Relaxed point defects in Ba3SnO4 (Pmn21)

Each is one defect in a periodic cell, named by the atoms that it adds and removes. Nearby atoms may have rearranged, and its site needn't be the most stable one. Unless it was free, the lattice is the bulk crystal's, which may come from another functional.

One interstitial Ga atom (Ba24GaO32Sn8, charge +3), loosely relaxed in r2SCAN:
65
Lattice="0 0 -11.1465 10.4525 0 -5.5732 0 -11.1224 -5.5732" pbc="T T T"
O 10.307 -10.692 -20.088
Ba 8.035 -9.547 -19.598
O 10.444 -1.849 -17.593
Sn 5.78 -9.322 -17.144
O 7.729 -9.743 -16.734
O 5.287 -6.233 -16.74
Ba 10.379 -4.429 -16.729
O 2.556 -9.733 -16.563
Ba 7.942 -6.861 -16.627
O 7.629 -4.16 -16.585
Ba 10.365 -9.682 -16.327
Ga 3.934 -10.595 -15.714
O 5.191 -9.364 -15.097
O 5.244 -4.091 -14.59
O 10.433 -5.005 -14.074
Ba 2.611 -4.225 -13.956
Ba 5.317 -1.414 -13.986
Ba 7.711 -9.702 -13.875
Sn 0.122 -6.985 -13.916
Ba 5.111 -6.899 -13.939
Sn 10.115 -1.474 -13.855
O 2.359 -6.951 -13.846
O 7.602 -6.991 -13.827
Ba 7.829 -4.313 -13.845
O 7.977 -1.418 -13.811
Ba 2.041 -9.675 -13.533
O 0.067 -7.125 -11.857
O 10.404 -1.095 -11.872
O 5.06 -0.207 -11.49
O 5.267 -6.137 -11.313
Sn 5.438 -9.818 -11.153
Ba 10.38 -4.265 -11.19
Ba 2.442 -1.795 -11.248
O 7.669 -9.788 -11.142
Ba 2.714 -6.983 -11.071
Ba 7.83 -6.951 -11.144
Sn 5.42 -4.117 -11.057
O 2.39 -4.331 -10.982
O 7.617 -4.157 -11.026
Ba 7.805 -1.356 -11.007
O 2.398 -9.848 -10.921
O 5.344 -9.537 -9.145
O 5.246 -4.161 -9.013
O 3.24 -0.658 -8.941
Ba 5.233 -6.797 -8.391
O -0.001 -10.542 -8.287
Ba 2.809 -9.785 -8.296
Sn 0.247 -7.01 -8.27
Ba 2.563 -4.238 -8.306
Ba 7.957 -4.166 -8.304
O 7.649 -1.279 -8.319
O 2.446 -6.885 -8.225
O 7.729 -6.842 -8.202
Ba 5.278 -1.729 -7.933
O 0.044 -6.975 -6.23
Ba 0.01 -9.696 -5.758
Ba 8.034 -1.386 -5.557
Ba 2.684 -6.936 -5.478
O 2.372 -4.167 -5.492
Sn 5.432 -4.197 -5.482
Ba 2.556 -1.413 -5.461
O 5.288 -0.745 -5.44
O 0.007 -4.967 -2.958
Sn 0.166 -1.45 -2.861
O 2.474 -1.384 -2.785

One interstitial Ga atom (Ba24GaO32Sn8, charge +1), relaxed in r2SCAN:
65
Lattice="0 0 -11.1465 10.4525 0 -5.5732 0 -11.1224 -5.5732" pbc="T T T"
O 10.345 -11.049 -20.482
Ba 8.141 -9.798 -19.699
Sn 5.839 -9.355 -17.405
O 7.809 -9.733 -16.91
O 5.266 -6.139 -16.934
O 2.643 -9.739 -16.573
Ba 7.842 -6.881 -16.649
Ba 10.417 -4.428 -16.645
O 7.634 -4.169 -16.597
Ba 10.384 -9.591 -16.3
Ga 4.165 -10.451 -15.538
O 5.399 -8.943 -15.443
O 5.247 -4.171 -14.598
Ba 7.645 -9.756 -13.985
Ba 5.177 -1.466 -14.026
O 10.437 -10.6 -13.916
Ba 5.15 -6.828 -13.932
Ba 2.573 -4.241 -13.879
Ba 7.882 -4.202 -13.851
Sn 0.087 -7.055 -13.818
O 2.343 -7.026 -13.795
O 7.634 -6.926 -13.787
O 7.618 -1.342 -13.835
Ba 1.945 -9.944 -13.601
O 0.003 -1.916 -12.028
O 10.422 -0.773 -12.006
O 0.043 -7.032 -11.753
O 5.138 -0.159 -11.562
Sn 5.441 -9.827 -11.279
O 7.694 -9.787 -11.262
O 5.283 -6.127 -11.293
Ba 10.4 -4.416 -11.175
Ba 2.737 -7.037 -11.106
Ba 7.844 -7.013 -11.148
O 7.656 -4.174 -11.05
Sn 5.466 -4.097 -11.063
Ba 2.456 -1.645 -11.058
Ba 7.852 -1.324 -11.149
O 2.428 -9.786 -10.956
O 2.433 -4.284 -10.961
O 5.367 -9.448 -9.304
O 5.32 -4.144 -9.019
Ba 5.326 -6.81 -8.479
O 0.065 -5.078 -8.437
Ba 2.9 -9.804 -8.335
Ba 7.991 -4.079 -8.307
Sn 0.011 -1.669 -8.278
O 7.497 -1.28 -8.345
Sn 0.267 -7.075 -8.216
O 2.46 -7.08 -8.196
O 7.82 -6.831 -8.236
Ba 2.661 -4.338 -8.24
O 2.166 -1.679 -8.213
Ba 5.108 -1.702 -7.99
O 0.099 -7.014 -6.157
Ba 0.078 -9.723 -5.891
Sn 5.434 -4.134 -5.502
Ba 2.485 -1.45 -5.512
Ba 8.058 -1.371 -5.497
O 5.241 -0.731 -5.496
Ba 2.793 -7.05 -5.427
O 2.374 -4.181 -5.402
O 0.022 -5.049 -2.96
Sn 0.217 -1.503 -2.86
O 2.374 -1.418 -2.704

One interstitial Ga atom (Ba24GaO32Sn8, charge +2, atomic moments summing to 0.7 μB), loosely relaxed in r2SCAN:
65
Lattice="0 0 -11.1465 10.4525 0 -5.5732 0 -11.1224 -5.5732" pbc="T T T"
O 10.331 -11.033 -20.492
Ba 8.134 -9.811 -19.684
O 10.432 -1.966 -17.647
Sn 5.857 -9.328 -17.346
O 7.79 -9.726 -16.865
O 5.287 -6.187 -16.891
Ba 10.406 -4.454 -16.668
Ba 7.895 -6.852 -16.625
O 7.63 -4.162 -16.598
O 2.58 -9.793 -16.447
Ba 10.388 -9.586 -16.292
Ga 4.119 -10.466 -15.652
O 5.341 -9.072 -15.329
O 5.241 -4.156 -14.61
Ba 5.194 -1.47 -14.028
O 10.432 -10.597 -13.903
Ba 7.676 -9.762 -13.949
Ba 5.152 -6.822 -13.93
Ba 2.562 -4.258 -13.904
Ba 7.884 -4.187 -13.856
Sn 0.052 -7.05 -13.837
O 2.346 -7.034 -13.819
O 7.63 -6.955 -13.797
O 7.645 -1.372 -13.817
Ba 1.928 -9.882 -13.6
O 0.055 -7.056 -11.772
O 5.094 -0.16 -11.517
O 5.289 -6.115 -11.296
Sn 5.453 -9.842 -11.23
O 7.695 -9.784 -11.235
Ba 7.837 -6.995 -11.151
Ba 10.395 -4.406 -11.187
Ba 2.742 -7.02 -11.126
O 7.656 -4.164 -11.05
Sn 5.472 -4.085 -11.06
Ba 2.392 -1.703 -11.11
Ba 7.904 -1.337 -11.141
O 2.415 -4.29 -10.982
O 2.435 -9.788 -10.941
O 5.375 -9.49 -9.242
O 5.318 -4.142 -9.014
Ba 5.344 -6.802 -8.466
O 0.055 -5.077 -8.453
Ba 2.881 -9.791 -8.362
O 7.488 -1.28 -8.364
Ba 2.644 -4.309 -8.266
Ba 8 -4.066 -8.311
Sn 0.062 -1.641 -8.297
O 2.253 -1.544 -8.285
Sn 0.28 -7.07 -8.23
O 2.478 -7.056 -8.192
O 7.847 -6.853 -8.21
Ba 5.111 -1.7 -7.991
O 0.007 -0.732 -6.465
O 0.102 -7.005 -6.17
Ba 0.035 -9.696 -5.888
Sn 5.444 -4.165 -5.507
Ba 2.499 -1.441 -5.522
Ba 8.064 -1.377 -5.482
O 5.255 -0.752 -5.494
Ba 2.769 -7.004 -5.424
O 2.381 -4.199 -5.44
O 0.012 -5.049 -2.983
Sn 0.213 -1.499 -2.891
O 2.371 -1.406 -2.722
